Relaxed structures from a DFT study of these cases:
- an O vacancy with 2 N in place of 2 O beside it near the interface of amorphous SiO2 on amorphous InGaZnO4 (model 2)
- an O vacancy near the interface of amorphous SiO2 on amorphous InGaZnO4 (model 2)

They can include metastable forms and reference structures, such as a clean host or a free molecule. Learned potentials proposed many of the starting structures, and made any amorphous part.

A periodic cell (Ga20In20N2O147Si35Zn20, charge +1, net moment 1 μB), relaxed in r2SCAN:
244
Lattice="11 0 0 0 11 0 0 0 26.7144" pbc="T T T"
In 8.404 5.751 0.054
In 0.059 8.991 0.061
Zn 9.063 1.119 0.241
O 7.017 1.405 0.155
O 3.571 9.025 0.202
O 7.293 3.908 0.516
Zn 10.744 3.5 0.64
O 6.712 6.862 0.734
O 6.85 9.447 0.913
Zn 5.917 0.123 0.97
O 9.804 10.498 0.954
Ga 2.589 10.495 1.157
Zn 2.714 7.532 1.286
O 9.816 7.759 1.297
Zn 2.393 2.539 1.727
O 3.999 6.192 1.722
O 4.275 0.029 1.842
O 9.576 2.363 1.809
O 1.488 9.158 1.873
O 1.033 4.049 2.057
O 9.089 5.298 2.075
O 1.663 0.837 2.21
In 8.571 9.171 2.225
Zn 10.784 6.48 2.331
Zn 10.627 0.692 2.44
In 7.93 3.433 2.558
In 5.763 6.624 2.604
O 3.559 3.278 3
O 1.552 6.802 2.975
In 2.893 5.206 3.234
O 6.649 1.996 3.362
O 7.514 7.613 3.421
O 9.027 10.81 3.447
Ga 4.615 10.259 3.52
O 6.799 5.045 3.679
Ga 1.689 8.558 3.683
In 0.107 3.522 3.837
Ga 8.537 5.969 3.812
O 3.592 8.75 3.764
O 6.422 10.188 3.8
Zn 4.863 2.36 4.064
Ga 7.511 0.637 4.263
Zn 1.961 0.8 4.293
O 0.176 1.56 4.352
O 9.174 4.008 4.39
O 10.141 6.656 4.386
O 4.49 6.251 4.453
O 3.911 0.601 4.564
O 0.945 9.973 4.702
O 1.587 4.597 5.119
Zn 6.939 8.64 5.089
Zn 10.075 10.913 5.193
Ga 5.771 5.124 5.36
Ga 3.802 7.698 5.506
O 4.592 3.649 5.578
O 1.881 7.735 5.566
O 8.605 1.23 5.664
O 8.618 9.349 5.778
O 5.126 8.995 6.006
In 0.336 6.289 6.064
O 6.711 6.717 6.147
Ga 2.833 3.588 6.162
O 2.415 1.768 6.301
In 9.002 3.207 6.353
O 6.109 1.07 6.492
O 7.023 4.195 6.502
Ga 1.183 9.429 6.514
In 4.317 0.079 6.624
O 9.582 5.316 7.083
O 4.064 6.625 7.103
O 0.024 10.91 7.094
Zn 7.775 0.497 7.326
O 10.895 3.022 7.303
Ga 7.764 5.764 7.349
O 2.784 9.78 7.311
Ga 0.911 1.51 7.357
O 10.957 8.236 7.424
Ga 9.135 8.741 7.365
Zn 6.148 2.732 7.546
Zn 5.626 7.743 7.535
O 2.962 4.016 7.946
O 8.117 2.364 8.167
O 1.184 6.041 8.175
O 8.268 7.435 8.333
Ga 3.099 5.841 8.433
Zn 10.973 4.538 8.507
O 8.53 10.151 8.474
O 4.344 0.593 8.758
Zn 3.409 2.374 8.915
O 1.596 1.441 9.067
O 7.223 5.282 9.137
O 5.498 8.733 9.109
Ga 0.767 7.728 9.19
Zn 10.299 10.636 9.248
In 3.586 9.675 9.278
O 5.56 2.943 9.379
O 2.679 7.637 9.604
Ga 8.664 2.898 9.804
Ga 8.753 6.282 9.81
O 0.856 9.58 9.783
O 9.618 4.526 10.03
O 4.177 5.584 10.011
In 7.29 9.173 10.026
O 9.943 1.456 10.073
Ga 5.777 4.598 10.122
O 10.433 7.081 10.283
Ga 0.685 2.019 10.505
In 5.098 1.232 10.897
O 3.457 2.504 10.893
O 1.028 3.802 10.896
O 6.69 10.955 10.938
O 7.851 7.297 11.11
O 9.207 9.723 11.066
Ga 3.564 7.046 11.2
O 3.595 10.504 11.267
O 7.969 2.595 11.466
In 8.541 0.6 11.704
Ga 2.729 3.926 11.678
In 1.493 10.088 11.695
Zn 10.651 4.798 11.796
N 6.273 4.708 11.996
O 5.045 7.907 11.984
O 0.734 1.03 12.055
In 9.613 8.005 12.194
O 2.861 5.684 12.323
O 2.462 8.234 12.354
In 6.539 6.68 12.687
O 10.544 6.257 12.962
O 5.591 1.867 13.112
Zn 7.03 3.221 13.098
In 4.098 9.465 13.092
Zn 1.262 7 13.298
O 0.159 9.025 13.323
O 2.678 3.385 13.447
O 8.572 0.323 13.676
O 10.614 3.477 13.67
O 8.059 7.686 13.781
O 2.186 10.605 13.827
In 1.217 1.906 13.852
In 3.4 5.083 14.333
O 5.344 10.489 14.255
O 5.223 6.223 14.43
Si 5.314 1.07 14.511
Si 0.91 9.866 14.505
N 8.063 3.386 14.846
Si 9.633 3.892 14.837
O 10.913 0.065 14.95
Si 9.258 10.963 15.042
O 2.078 6.519 15.139
O 3.881 1.526 15.179
Si 8.127 8.074 15.363
O 3.954 8.267 15.528
O 8.854 9.489 15.574
O 6.354 1.509 15.69
Si 5.221 7.233 15.721
O 1.35 8.947 15.748
O 1.491 2.507 15.753
O 6.587 8.036 15.898
O 8.937 1.079 16.141
Si 7.757 2.191 16.074
O 10.123 4.716 16.119
Si 2.451 7.816 16.071
Si 3.019 2.431 16.178
O 3.749 3.994 16.204
O 8.984 7.013 16.212
O 4.86 6.278 16.966
Si 9.442 5.808 17.166
Si 4.495 4.79 17.468
O 7.883 2.675 17.622
O 3.078 1.964 17.703
O 2.524 7.627 17.653
O 5.814 4.027 17.873
O 8.164 5.231 17.959
O 10.522 6.286 18.251
Si 7.322 3.933 18.438
O 0.695 0.812 18.481
O 3.51 4.852 18.711
Si 1.968 1.795 18.86
Si 2.585 7.959 19.244
O 1.367 3.216 19.33
O 9.849 9.793 19.337
O 2.995 9.492 19.512
Si 10.827 0.073 19.651
Si 10.861 6.596 19.817
O 1.153 7.554 19.848
O 2.868 1.112 20.023
O 7.322 3.797 20.045
O 3.671 7.063 20.022
Si 3.775 5.469 20.203
O 9.894 1.154 20.441
O 0.116 5.176 20.567
O 9.705 7.462 20.553
Si 2.551 10.632 20.587
Si 1.248 4.019 20.734
O 5.255 5.211 20.72
Si 9.284 9.018 20.696
O 0.953 10.529 20.694
O 7.693 9.074 21.04
O 2.639 4.778 21.112
Si 6.502 4.394 21.329
O 0.98 2.878 21.845
Si 9.38 0.611 21.893
O 9.823 10.004 21.921
O 7.76 0.549 22.013
O 3.196 10.493 22.028
O 5.878 3.21 22.233
O 7.415 5.386 22.191
Si 7.237 10.013 22.315
O 5.648 9.857 22.403
O 10.044 1.536 23.033
Si 4.395 10.607 23.08
Si 0.481 2.267 23.249
O 4.873 1.101 23.428
O 9.675 4.976 23.415
O 8.792 7.37 23.355
Si 8.282 5.825 23.49
Si 5.332 2.625 23.62
O 7.859 9.702 23.789
O 1.412 1.203 24.067
O 3.991 3.38 24.198
O 0.526 3.481 24.297
O 0.978 6.01 24.32
Si 8.893 8.605 24.402
O 3.873 9.921 24.436
Si 10.816 4.896 24.532
O 6.499 2.793 24.744
O 3.257 7.339 24.844
O 10.346 9.078 24.842
O 7.559 5.566 24.882
Si 2.101 6.361 25.431
Si 4.027 8.654 25.415
O 5.616 8.339 25.46
Si 1.254 1.248 25.696
Si 3.508 3.514 25.735
O 8.195 8.093 25.813
O 2.793 4.945 25.951
O 10.258 4.908 26.077
O 10.837 1.815 26.236
O 2.431 2.346 26.284
O 1.587 10.79 26.31
Si 6.41 2.867 26.365
O 1.355 7.131 26.643
Si 6.765 8.217 26.557
O 4.81 3.153 26.676

A periodic cell (Ga20In20N2O147Si35Zn20, charge +1, net moment 1 μB), relaxed in r2SCAN:
244
Lattice="11 0 0 0 11 0 0 0 26.7144" pbc="T T T"
In 8.394 5.801 0.077
In 0.004 9.032 0.065
Zn 9.029 1.165 0.232
O 7 1.465 0.173
O 3.546 9.033 0.186
O 7.241 3.971 0.548
Zn 10.733 3.525 0.601
O 6.678 6.902 0.739
O 6.813 9.489 0.898
Zn 5.905 0.173 0.965
O 9.749 10.548 0.98
Ga 2.555 10.513 1.105
Zn 2.669 7.556 1.258
O 9.739 7.816 1.294
Zn 2.358 2.544 1.718
O 3.95 6.215 1.7
O 4.239 0.057 1.78
O 9.558 2.424 1.797
O 1.446 9.178 1.819
O 1.029 4.08 2.004
O 9.078 5.339 2.079
O 1.631 0.841 2.155
Zn 10.714 6.558 2.333
In 8.497 9.228 2.252
Zn 10.575 0.718 2.424
In 7.893 3.445 2.566
In 5.706 6.661 2.591
O 3.48 3.29 3.034
O 1.482 6.834 2.953
In 2.813 5.228 3.174
O 6.611 1.998 3.339
O 7.458 7.641 3.437
Ga 4.571 10.242 3.434
O 8.939 10.816 3.519
O 6.744 5.072 3.633
Ga 1.646 8.592 3.631
O 3.555 8.728 3.691
In 0.036 3.583 3.755
Ga 8.489 5.999 3.806
O 6.368 10.178 3.75
Zn 4.832 2.366 4.001
Zn 1.927 0.832 4.234
O 0.147 1.621 4.233
Ga 7.37 0.658 4.389
O 9.135 4.089 4.376
O 4.414 6.232 4.445
O 10.053 6.773 4.402
O 3.876 0.6 4.466
O 0.932 10.009 4.615
O 1.524 4.642 5.045
Zn 10.081 0.085 5.123
Zn 6.884 8.676 5.095
Ga 5.734 5.136 5.307
Ga 3.724 7.692 5.47
O 1.813 7.778 5.546
O 8.619 1.344 5.621
O 4.598 3.613 5.598
Ga 2.768 3.582 6.033
In 0.267 6.343 6.044
O 5.022 8.999 5.96
O 6.64 6.766 6.108
O 8.306 9.588 6.062
O 6.16 0.981 6.218
O 2.339 1.777 6.178
In 8.98 3.256 6.354
O 7.034 4.263 6.411
Ga 1.104 9.491 6.45
In 4.311 0.048 6.472
O 10.964 10.962 6.915
O 9.54 5.348 7.061
O 3.974 6.69 7.111
Zn 6.09 2.72 7.229
Zn 7.833 0.431 7.252
Ga 0.863 1.51 7.307
O 10.858 3.041 7.289
Ga 7.73 5.844 7.292
O 2.694 9.887 7.264
O 10.893 8.324 7.431
Zn 5.578 7.765 7.491
Ga 9.098 8.893 7.517
O 2.788 4.047 7.802
O 7.991 2.318 8.102
O 1.079 6.11 8.159
Ga 2.944 5.827 8.326
O 8.274 7.457 8.334
Zn 10.873 4.562 8.478
O 4.432 0.618 8.551
O 8.423 10.193 8.732
Zn 3.352 2.477 8.814
O 1.651 1.478 8.966
O 5.392 3.092 8.999
O 7.065 5.414 9.041
O 5.46 8.811 9.021
Ga 0.661 7.809 9.199
In 3.552 9.725 9.158
O 2.564 7.819 9.65
Ga 8.561 2.752 9.776
Ga 8.663 6.235 9.787
Ga 5.617 4.677 9.932
O 3.876 5.535 9.948
Zn 9.925 10.692 9.923
O 9.974 1.622 10.045
O 9.455 4.452 10.014
O 0.469 9.532 10.022
In 7.137 9.08 10.166
O 10.409 6.927 10.263
In 5.271 1.302 10.372
Ga 0.712 2.148 10.366
O 3.635 2.548 10.83
O 1.184 3.916 10.805
O 3.504 10.637 11.049
O 7.354 2.119 11.094
O 7.888 7.276 11.124
Ga 3.519 7.174 11.187
O 6.156 10.621 11.36
Ga 3.007 4.14 11.467
Zn 10.933 5.227 11.452
O 8.831 9.847 11.455
In 1.548 10.127 11.719
O 0.857 1.085 11.824
N 5.718 4.793 11.818
O 5.177 7.894 11.763
O 2.786 5.849 12.303
In 9.622 8.054 12.288
In 7.776 0.456 12.427
Zn 6.291 3.242 12.534
O 2.71 8.462 12.471
In 6.524 6.517 12.608
In 4.528 9.714 12.661
O 10.774 6.431 12.887
O 3.013 3.466 13.3
O 0.273 9.192 13.334
Zn 1.426 7.221 13.374
O 6.198 1.708 13.494
In 1.553 2.019 13.489
O 8.091 7.368 13.756
O 10.836 3.162 13.921
O 2.08 10.997 13.889
In 3.563 5.193 14.223
O 8.51 10.96 14.211
O 5.322 10.477 14.368
O 5.365 6.24 14.486
Si 0.983 10.028 14.578
Si 5.534 1.004 14.823
O 2.288 6.594 15.117
O 4.068 1.659 15.248
Si 8.324 7.535 15.358
O 10.864 10.874 15.37
Si 10.774 3.153 15.519
Si 9.309 10.383 15.458
O 9.336 8.765 15.561
O 1.695 9.05 15.633
O 1.491 2.589 15.685
Si 5.428 7.163 15.85
O 4.23 8.243 15.797
O 6.58 1.345 16.021
N 9.293 2.407 15.951
O 8.963 6.234 16.044
O 6.866 7.841 16.014
Si 2.668 7.864 16.082
Si 3.064 2.507 16.18
O 3.787 4.028 16.234
O 10.794 4.447 16.5
Si 8.06 1.438 16.706
O 8.643 10.936 16.825
O 5.099 6.154 17.067
Si 9.688 5.407 17.227
Si 4.717 4.656 17.488
O 2.99 1.921 17.648
O 2.487 7.607 17.65
O 6.053 3.818 17.727
O 8.558 4.595 18.033
O 7.888 2.074 18.182
O 10.427 6.372 18.283
O 0.639 0.826 18.481
Si 7.435 3.575 18.563
O 3.787 4.646 18.778
Si 1.929 1.784 18.856
Si 2.571 7.934 19.232
O 1.361 3.226 19.301
O 9.828 9.779 19.374
O 3.001 9.459 19.54
Si 10.796 0.066 19.663
Si 10.835 6.62 19.838
O 3.667 6.999 19.933
O 1.145 7.555 19.867
O 2.855 1.095 19.983
O 7.232 3.743 20.142
Si 3.824 5.428 20.208
O 9.881 1.159 20.454
O 0.098 5.175 20.546
O 9.71 7.472 20.631
Si 2.541 10.622 20.578
Si 1.234 4.027 20.711
Si 9.27 9.023 20.741
O 0.943 10.528 20.681
O 5.252 5.294 20.881
O 2.63 4.774 21.069
O 7.676 9.084 21.069
Si 6.469 4.397 21.414
O 0.963 2.887 21.823
Si 9.356 0.631 21.907
O 7.736 0.571 22.016
O 9.806 10.028 21.953
O 3.174 10.548 22.028
O 7.421 5.372 22.239
O 5.822 3.204 22.282
Si 7.205 10.039 22.323
O 5.616 9.894 22.396
O 10.014 1.577 23.033
Si 4.364 10.626 23.091
Si 0.46 2.293 23.234
O 9.673 5.008 23.412
O 8.77 7.4 23.37
O 4.845 1.102 23.508
Si 8.282 5.85 23.518
Si 5.285 2.635 23.67
O 7.816 9.732 23.801
O 1.386 1.223 24.046
O 3.941 3.395 24.223
O 0.52 3.506 24.284
O 0.971 6.03 24.3
Si 8.859 8.641 24.409
O 3.82 9.902 24.415
Si 10.811 4.921 24.526
O 6.456 2.844 24.78
O 10.306 9.134 24.847
O 7.566 5.59 24.912
O 3.254 7.321 24.853
Si 2.071 6.375 25.432
O 5.598 8.362 25.444
Si 4.006 8.652 25.405
Si 1.215 1.26 25.673
Si 3.459 3.53 25.757
O 8.168 8.124 25.817
O 2.736 4.954 25.977
O 10.247 4.942 26.067
O 10.797 1.832 26.21
O 2.391 2.349 26.282
O 1.54 10.796 26.269
Si 6.37 2.922 26.397
O 1.307 7.159 26.622
Si 6.736 8.251 26.554
O 4.762 3.18 26.707

A periodic cell (Ga20In20N2O147Si35Zn20, charge +2), relaxed in r2SCAN:
244
Lattice="11 0 0 0 11 0 0 0 26.7144" pbc="T T T"
In 8.358 5.746 0.038
In 0.006 9.019 0.074
Zn 9.017 1.159 0.217
O 6.992 1.434 0.169
O 3.539 9.013 0.19
O 7.233 3.937 0.548
Zn 10.716 3.516 0.593
O 6.671 6.873 0.734
O 6.814 9.465 0.891
Zn 5.891 0.143 0.957
O 9.744 10.556 1.019
Ga 2.555 10.493 1.111
Zn 2.652 7.541 1.257
O 9.745 7.846 1.329
Zn 2.337 2.526 1.685
O 3.928 6.192 1.69
O 4.231 0.038 1.794
O 9.543 2.41 1.795
O 1.438 9.166 1.824
O 1.016 4.053 2
O 9.068 5.332 2.059
O 1.621 0.824 2.182
Zn 10.69 6.542 2.335
In 8.461 9.206 2.277
Zn 10.543 0.713 2.443
In 7.872 3.421 2.569
In 5.69 6.631 2.576
O 1.47 6.819 2.921
O 3.459 3.262 3.008
In 2.79 5.202 3.167
O 6.58 1.983 3.346
O 7.44 7.617 3.431
Ga 4.555 10.212 3.445
O 8.94 10.826 3.517
O 6.726 5.047 3.611
Ga 1.612 8.566 3.641
O 3.524 8.709 3.696
O 6.362 10.158 3.744
In 0.013 3.577 3.75
Ga 8.476 5.974 3.798
Zn 4.79 2.336 3.99
O 0.109 1.593 4.204
Zn 1.901 0.829 4.274
Ga 7.318 0.658 4.421
O 9.111 4.053 4.373
O 4.383 6.195 4.431
O 10.049 6.73 4.396
O 3.846 0.567 4.486
O 0.884 9.992 4.618
O 1.498 4.618 5.04
Zn 10.042 0.03 5.147
Zn 6.862 8.643 5.095
Ga 5.709 5.099 5.283
O 1.771 7.744 5.531
Ga 3.688 7.655 5.464
O 8.623 1.327 5.624
O 4.561 3.575 5.597
O 5.003 8.958 5.949
O 8.323 9.57 6.016
O 2.246 1.779 6.147
Ga 2.731 3.574 6.053
In 0.219 6.291 6.095
O 6.603 6.745 6.058
O 6.157 0.933 6.178
In 8.991 3.263 6.395
O 7.007 4.229 6.377
Ga 1.074 9.454 6.45
In 4.315 10.981 6.481
O 10.938 10.95 6.909
O 9.507 5.331 7.034
O 3.924 6.652 7.098
Zn 6.036 2.698 7.187
Ga 7.726 5.843 7.219
O 2.669 9.848 7.246
Zn 7.817 0.403 7.257
Ga 0.822 1.503 7.341
O 10.816 3.031 7.423
O 10.867 8.306 7.426
Zn 5.543 7.692 7.487
Ga 9.071 8.861 7.498
O 2.741 4.04 7.82
O 7.911 2.261 8.059
O 1.03 6.09 8.192
O 8.232 7.442 8.298
Ga 2.892 5.831 8.35
O 4.385 0.576 8.534
O 8.371 10.144 8.714
Zn 10.998 4.462 8.8
Zn 3.256 2.511 8.906
O 6.976 5.473 8.922
O 1.617 1.425 9
O 5.302 3.048 8.964
O 5.407 8.772 8.992
Ga 0.607 7.771 9.213
In 3.504 9.683 9.15
Ga 8.513 2.689 9.722
Ga 8.647 6.16 9.739
O 2.524 7.779 9.655
Ga 5.617 4.678 9.772
O 9.259 4.387 9.943
O 3.908 5.552 9.924
Zn 9.872 10.585 9.916
O 0.481 9.531 9.998
O 9.871 1.505 10.076
In 7.089 8.973 10.137
O 10.293 7.001 10.25
In 5.209 1.23 10.356
Ga 0.598 2.088 10.368
O 0.901 3.886 10.615
O 3.588 2.523 10.924
O 7.29 2.053 11.026
O 3.494 10.621 11.042
O 7.791 7.145 11.082
Ga 3.464 7.157 11.2
O 6.133 10.549 11.321
O 8.789 9.718 11.449
Ga 3.685 4.206 11.652
N 5.644 4.696 11.71
In 1.53 10.122 11.699
O 5.142 7.87 11.753
O 0.827 1.089 11.868
Zn 0.173 4.815 12.084
In 9.605 7.891 12.171
In 7.754 0.385 12.35
O 2.836 5.776 12.339
Zn 6.375 3.183 12.435
O 2.711 8.445 12.462
In 6.438 6.464 12.575
In 4.522 9.702 12.674
O 10.836 6.42 12.954
In 1.839 2.048 13.331
O 6.153 1.667 13.403
O 3.319 3.464 13.412
O 0.356 9.204 13.363
Zn 1.397 7.353 13.458
O 0.131 3.467 13.717
O 8.085 7.241 13.688
O 2.223 0.003 13.82
O 8.724 0.275 14.086
In 3.456 5.253 14.373
O 5.427 10.451 14.354
O 5.341 6.213 14.461
Si 1.104 10.083 14.557
Si 5.586 0.999 14.789
O 2.233 6.681 15.198
O 4.115 1.591 15.28
Si 10.877 3.237 15.315
Si 8.368 7.57 15.257
O 9.262 8.903 15.293
Si 9.407 10.511 15.321
O 10.981 10.929 15.327
O 1.54 2.587 15.523
N 9.392 2.469 15.64
O 1.818 9.165 15.667
Si 5.472 7.13 15.829
O 4.29 8.23 15.8
O 6.678 1.439 15.912
O 9.175 6.404 16
O 6.92 7.785 15.968
Si 3.081 2.474 16.141
Si 2.723 7.939 16.144
O 3.794 3.998 16.241
O 10.817 4.45 16.402
Si 8.195 1.562 16.518
O 8.743 0.048 16.691
O 5.125 6.118 17.036
Si 9.766 5.465 17.169
Si 4.728 4.632 17.493
O 2.904 1.905 17.599
O 2.551 7.676 17.703
O 6.057 3.791 17.751
O 8.523 4.752 17.907
O 8.079 2.214 17.997
O 10.557 6.313 18.282
O 0.597 0.816 18.474
Si 7.508 3.641 18.489
O 3.757 4.654 18.749
Si 1.884 1.775 18.839
O 1.336 3.221 19.297
Si 2.615 7.939 19.302
O 9.815 9.757 19.368
O 3.053 9.453 19.632
Si 10.774 0.049 19.661
Si 10.882 6.6 19.852
O 1.179 7.554 19.908
O 2.838 1.098 19.951
O 3.695 6.969 19.98
O 7.348 3.738 20.086
Si 3.843 5.389 20.203
O 9.854 1.131 20.458
O 0.133 5.171 20.591
O 9.716 7.443 20.598
Si 2.536 10.647 20.602
Si 1.251 4.002 20.722
Si 9.264 8.989 20.732
O 0.938 10.525 20.672
O 5.3 5.208 20.798
O 2.667 4.716 21.074
O 7.67 9.038 21.068
Si 6.539 4.362 21.358
O 0.968 2.852 21.823
Si 9.343 0.595 21.911
O 7.724 0.527 22.024
O 9.8 9.991 21.951
O 3.153 10.633 22.062
O 7.448 5.38 22.186
O 5.906 3.179 22.258
Si 7.184 9.996 22.314
O 5.59 9.864 22.376
O 10.006 1.544 23.034
Si 4.37 10.632 23.096
Si 0.452 2.262 23.229
O 9.668 4.962 23.4
O 8.822 7.371 23.378
O 4.907 1.089 23.515
Si 8.291 5.829 23.487
Si 5.335 2.627 23.646
O 7.782 9.676 23.797
O 1.374 1.192 24.049
O 3.977 3.379 24.195
O 0.517 3.475 24.284
O 0.959 6.009 24.293
Si 8.853 8.618 24.411
O 3.829 9.907 24.425
Si 10.805 4.892 24.514
O 6.489 2.839 24.774
O 3.237 7.322 24.843
O 7.544 5.57 24.868
O 10.276 9.167 24.875
Si 2.065 6.36 25.418
O 5.59 8.34 25.449
Si 4 8.643 25.4
Si 1.209 1.246 25.671
Si 3.469 3.512 25.723
O 8.169 8.079 25.818
O 2.744 4.937 25.946
O 10.23 4.92 26.055
O 10.793 1.813 26.222
O 2.392 2.336 26.267
O 1.53 10.787 26.289
Si 6.367 2.892 26.386
Si 6.734 8.222 26.549
O 1.299 7.14 26.613
O 4.76 3.152 26.687

A periodic cell (Ga20In20N2O147Si35Zn20, charge +2), relaxed in r2SCAN:
244
Lattice="11 0 0 0 11 0 0 0 26.7144" pbc="T T T"
In 8.348 5.743 0.023
In 0.021 9.05 0.092
Zn 9.033 1.189 0.226
O 6.998 1.44 0.156
O 3.548 9.046 0.191
O 7.255 3.929 0.527
Zn 10.734 3.549 0.602
O 6.688 6.88 0.745
Zn 5.896 0.146 0.933
O 6.819 9.469 0.907
O 9.757 10.59 1.039
Ga 2.578 10.523 1.126
Zn 2.671 7.564 1.253
O 9.776 7.893 1.372
Zn 2.368 2.558 1.685
O 3.95 6.224 1.697
O 4.258 0.058 1.813
O 9.565 2.433 1.804
O 1.465 9.193 1.839
O 1.038 4.082 2.01
O 9.08 5.36 2.061
O 1.653 0.858 2.201
Zn 10.716 6.561 2.338
In 8.472 9.242 2.297
Zn 10.574 0.747 2.463
In 7.899 3.448 2.569
In 5.717 6.648 2.59
O 1.496 6.844 2.939
O 3.495 3.289 3.008
In 2.828 5.231 3.18
O 6.624 2.022 3.393
O 7.467 7.636 3.451
Ga 4.601 10.244 3.467
O 8.985 10.861 3.535
O 6.765 5.067 3.633
Ga 1.648 8.595 3.651
O 3.56 8.743 3.712
In 0.067 3.597 3.775
Ga 8.505 5.995 3.81
O 6.413 10.189 3.761
Zn 4.822 2.373 4.012
O 0.15 1.613 4.233
Zn 1.949 0.859 4.299
Ga 7.361 0.687 4.449
O 9.157 4.068 4.385
O 4.44 6.23 4.428
O 10.082 6.725 4.424
O 3.9 0.593 4.52
O 0.921 10.015 4.642
O 1.549 4.65 5.061
Zn 6.916 8.656 5.115
Zn 10.082 0.003 5.173
Ga 5.754 5.129 5.316
Ga 3.737 7.687 5.461
O 1.82 7.778 5.546
O 4.603 3.616 5.606
O 8.678 1.313 5.666
O 5.062 8.987 5.953
O 8.426 9.529 5.991
Ga 2.785 3.622 6.091
In 0.274 6.325 6.106
O 6.664 6.734 6.122
O 6.224 0.964 6.231
O 2.319 1.816 6.177
In 9.041 3.271 6.382
O 7.061 4.236 6.402
In 4.378 0.015 6.527
Ga 1.13 9.468 6.478
O 0.004 10.967 6.932
O 9.558 5.332 7.138
O 3.983 6.652 7.066
Zn 7.887 0.444 7.309
Zn 6.135 2.72 7.259
Ga 7.737 5.806 7.331
O 2.726 9.882 7.275
Ga 0.892 1.513 7.359
O 10.894 3.046 7.365
O 10.904 8.298 7.436
Zn 5.572 7.719 7.488
Ga 9.09 8.828 7.514
O 2.845 4.065 7.866
O 8.021 2.327 8.102
O 1.108 6.074 8.183
Ga 3.014 5.875 8.397
O 8.219 7.44 8.364
O 4.468 0.629 8.595
Zn 10.961 4.524 8.632
O 8.41 10.151 8.69
Zn 3.417 2.478 8.838
O 1.721 1.461 9.006
O 5.434 3.074 9.025
O 5.427 8.778 8.997
O 7.156 5.291 9.076
Ga 0.667 7.766 9.219
In 3.546 9.726 9.191
O 2.59 7.718 9.588
Ga 8.598 2.692 9.803
Ga 8.695 6.168 9.826
O 4.109 5.605 9.949
Zn 9.897 10.597 9.921
O 10.013 1.527 9.982
O 0.523 9.536 9.982
O 9.486 4.379 10.144
Ga 5.721 4.597 10.06
In 7.108 8.977 10.139
O 10.352 6.999 10.261
Ga 0.72 2.038 10.413
In 5.318 1.346 10.488
O 3.695 2.626 10.814
O 1.091 3.847 10.769
O 7.374 2.042 11.032
O 7.842 7.176 11.142
O 3.434 10.609 11.065
Ga 3.544 7.084 11.16
O 6.078 10.525 11.293
O 8.78 9.736 11.389
Ga 2.796 3.977 11.589
In 1.498 10.096 11.738
Zn 10.706 4.769 11.821
O 5.157 7.86 11.783
N 6.25 4.607 11.919
O 0.838 1.096 11.958
In 9.608 7.955 12.225
In 7.662 0.365 12.31
O 2.865 5.723 12.29
O 2.624 8.323 12.376
In 6.5 6.547 12.684
In 4.403 9.646 12.677
O 10.677 6.297 12.921
Zn 6.926 3.315 13.159
O 5.938 1.668 13.292
O 2.761 3.373 13.341
Zn 1.366 7.094 13.305
O 0.212 9.058 13.334
O 10.59 3.526 13.62
O 9.033 0.636 13.68
In 1.293 1.889 13.768
O 8.059 7.551 13.781
O 2.182 10.729 13.803
In 3.411 5.07 14.299
O 5.386 10.393 14.285
O 5.235 6.218 14.431
Si 1.002 9.888 14.528
Si 5.402 0.958 14.673
Si 9.617 3.876 14.817
N 8.055 3.306 14.859
Si 9.393 0.007 15.096
O 2.143 6.511 15.128
O 0.02 0.003 15.158
O 3.964 1.525 15.184
Si 8.153 8.059 15.329
O 8.76 9.544 15.353
O 1.543 2.557 15.644
O 4.034 8.239 15.66
O 1.468 8.933 15.722
Si 5.272 7.2 15.758
O 6.418 1.362 15.879
O 6.648 7.986 15.923
Si 3.043 2.429 16.149
O 10.069 4.744 16.079
Si 2.526 7.786 16.093
O 8.991 1.043 16.243
Si 7.805 2.141 16.159
O 3.789 3.973 16.183
O 9.105 7.127 16.23
O 4.966 6.205 16.986
Si 9.425 5.844 17.147
Si 4.527 4.739 17.472
O 3.026 1.936 17.662
O 7.98 2.728 17.657
O 2.494 7.557 17.674
O 5.809 3.919 17.903
O 8.077 5.303 17.856
O 10.487 6.219 18.284
Si 7.335 3.976 18.432
O 0.652 0.794 18.469
O 3.511 4.827 18.689
Si 1.93 1.774 18.836
O 1.338 3.2 19.307
Si 2.55 7.93 19.253
O 9.815 9.771 19.348
O 2.964 9.464 19.517
Si 10.794 0.057 19.646
Si 10.833 6.572 19.838
O 1.111 7.547 19.856
O 2.841 1.091 19.989
O 7.379 3.888 20.042
O 3.628 7.035 20.041
Si 3.759 5.442 20.185
O 9.861 1.137 20.438
O 0.109 5.16 20.595
O 9.673 7.439 20.571
Si 2.521 10.62 20.575
Si 1.235 3.993 20.717
O 5.246 5.203 20.69
Si 9.257 8.998 20.709
O 0.923 10.522 20.69
O 2.638 4.727 21.095
O 7.666 9.053 21.058
Si 6.513 4.443 21.316
O 0.962 2.849 21.826
Si 9.352 0.6 21.891
O 9.792 9.992 21.935
O 7.732 0.541 22.014
O 3.16 10.509 22.026
O 5.917 3.249 22.231
O 7.381 5.478 22.176
Si 7.201 10.01 22.312
O 5.612 9.867 22.392
O 10.012 1.533 23.03
Si 4.37 10.637 23.062
Si 0.447 2.268 23.229
O 4.857 1.135 23.391
O 9.626 4.977 23.398
O 8.832 7.394 23.393
Si 8.259 5.865 23.478
Si 5.327 2.654 23.595
O 7.8 9.7 23.801
O 1.382 1.217 24.06
O 3.983 3.409 24.178
O 0.49 3.495 24.271
O 0.934 6.033 24.298
Si 8.864 8.643 24.422
O 3.87 9.964 24.44
Si 10.779 4.911 24.5
O 6.476 2.812 24.745
O 3.213 7.377 24.831
O 7.51 5.597 24.859
O 10.286 9.192 24.894
Si 2.055 6.393 25.407
Si 4.006 8.68 25.396
O 5.59 8.342 25.464
Si 1.223 1.277 25.68
Si 3.482 3.548 25.705
O 8.18 8.097 25.83
O 2.757 4.975 25.924
O 10.217 4.935 26.049
O 10.808 1.845 26.235
O 2.404 2.376 26.266
O 1.545 10.822 26.309
Si 6.374 2.895 26.358
O 1.303 7.161 26.623
Si 6.742 8.23 26.557
O 4.774 3.186 26.669
